Relaxed structures: Pnma Sr3GeO(010) on Pa-3 MgTe2(100)

1 cell of Sr3GeO(010) on 1 of MgTe2(100), with [001] along [010]; the film is strained by −1.0% and −1.2% in the plane and +0.8% along its normal. The learned potential PET-MAD placed the film on the substrate, for up to three pairs of terminations. DFT then relaxed up to 6 Å on each side of the interface, with the rest of the substrate held and the rest of the film rigid, and the same atoms of each slab alone.

The interface (10 Ge, 14 Mg, 10 O, 30 Sr and 28 Te atoms), relaxed in r2SCAN+rVV10:
92
Lattice="7.0431 0 0 0 7.0431 0 0 0 64" pbc="T T F"
Te 6.22 2.591 7.063
Te 4.353 6.107 7.066
Mg 3.66 3.488 8.139
Mg 6.907 7.017 8.143
Te 2.725 0.717 8.594
Te 0.804 4.244 8.592
Te 6.217 0.832 10.731
Te 4.345 4.352 10.727
Mg 3.476 0.029 11.414
Mg 0.043 3.551 11.412
Te 2.724 2.724 12.252
Te 0.797 6.246 12.252
Te 6.246 2.724 14.179
Te 4.319 6.246 14.179
Mg 0 0 14.976
Mg 3.522 3.522 14.976
Te 2.724 0.797 15.774
Te 0.797 4.319 15.774
Te 6.246 0.797 17.7
Te 4.319 4.319 17.7
Mg 3.522 0 18.498
Mg 0 3.522 18.498
Te 2.724 2.724 19.295
Te 0.797 6.246 19.295
Te 6.246 2.724 21.222
Te 4.319 6.246 21.222
Mg 0 0 22.019
Mg 3.522 3.522 22.019
Te 2.724 0.797 22.817
Te 0.797 4.319 22.817
Te 6.246 0.797 24.744
Te 4.319 4.319 24.744
Mg 0.002 3.501 25.519
Mg 3.576 0.009 25.598
Te 0.853 6.221 26.236
Te 2.747 2.749 26.401
Te 6.193 2.608 28.236
Te 4.113 6.445 28.407
Mg 6.836 6.865 28.742
Mg 3.644 3.746 29.189
Te 0.781 4.289 29.704
O 3.916 3.793 31.178
Te 0.851 0.363 31.284
Sr 3.924 6.14 31.555
Sr 5.945 2.835 31.838
Sr 2.485 2.815 32.853
Sr 0.254 6.806 34.337
Ge 3.628 0.121 34.559
Ge 0.082 3.512 34.719
Sr 5.152 5.228 36.639
Sr 5.326 1.772 36.684
O 0.005 6.941 36.941
Sr 1.863 1.654 37.078
O 3.569 3.434 37.186
Sr 1.721 5.089 37.155
Ge 0.075 3.316 39.509
Sr 3.936 3.469 39.509
Ge 3.526 6.84 39.508
Sr 6.705 7.027 39.507
Sr 1.604 5.018 41.747
Sr 1.987 1.496 41.765
O 3.554 3.45 42.046
O 0.033 6.972 42.046
Sr 5.512 1.889 42.343
Sr 5.114 5.411 42.324
Ge 3.578 0.058 44.584
Sr 3.175 3.431 44.583
Ge 7.036 3.586 44.585
Sr 0.403 6.914 44.584
Sr 5.508 1.885 46.825
Sr 5.117 5.406 46.841
O 3.556 3.45 47.122
O 0.031 6.971 47.122
Sr 1.989 1.496 47.401
Sr 1.603 5.015 47.418
Ge 0.075 3.316 49.66
Sr 3.936 3.469 49.66
Ge 3.526 6.84 49.659
Sr 6.705 7.027 49.658
Sr 2.021 1.494 51.883
Sr 1.593 4.988 51.875
O 3.515 3.457 52.154
O 0.088 6.984 52.23
Sr 5.092 5.399 52.537
Sr 5.489 1.906 52.563
Ge 3.68 0.144 54.662
Ge 6.853 3.726 54.696
Sr 0.627 6.877 54.712
Sr 2.822 3.376 54.985
Sr 5.375 1.931 56.792
Sr 4.978 5.381 56.868
O 3.898 3.512 57.05

The strained slab of Pnma Sr3GeO(010) alone (10 Ge, 10 O and 30 Sr atoms), relaxed in r2SCAN+rVV10:
50
Lattice="7.0431 0 0 0 7.0431 0 0 0 38.4" pbc="T T F"
Sr 3.531 6.057 6.605
Sr 6.146 3.085 6.725
O 4.093 3.927 6.849
Sr 3.217 3.24 8.938
Sr 0.175 6.808 9.173
Ge 3.437 6.917 9.535
Ge 0.036 3.371 9.596
Sr 5.296 1.651 11.54
Sr 5.164 5.146 11.544
O 6.995 6.858 11.734
O 3.512 3.336 11.827
Sr 1.799 1.533 11.953
Sr 1.673 5.024 11.972
Ge 0.009 3.228 14.293
Sr 3.87 3.382 14.293
Ge 3.46 6.753 14.292
Sr 6.639 6.939 14.291
Sr 1.921 1.409 16.549
Sr 1.537 4.93 16.531
O 3.488 3.362 16.83
O 7.01 6.885 16.829
Sr 5.445 1.801 17.127
Sr 5.048 5.323 17.108
Sr 3.108 3.343 19.366
Ge 6.97 3.498 19.369
Sr 0.337 6.827 19.368
Ge 3.512 7.014 19.367
Sr 5.442 1.797 21.609
Sr 5.05 5.318 21.625
O 3.49 3.362 21.905
O 7.008 6.883 21.906
Sr 1.922 1.409 22.185
Sr 1.536 4.927 22.202
Ge 0.009 3.228 24.443
Sr 3.87 3.382 24.443
Ge 3.46 6.753 24.442
Sr 6.639 6.939 24.442
Sr 1.954 1.407 26.667
Sr 1.526 4.901 26.659
O 3.448 3.369 26.937
O 0.021 6.896 27.014
Sr 5.423 1.818 27.347
Sr 5.026 5.311 27.32
Ge 3.614 0.056 29.445
Ge 6.786 3.638 29.48
Sr 0.561 6.79 29.496
Sr 2.756 3.288 29.769
Sr 5.309 1.843 31.575
Sr 4.912 5.293 31.652
O 3.831 3.424 31.834
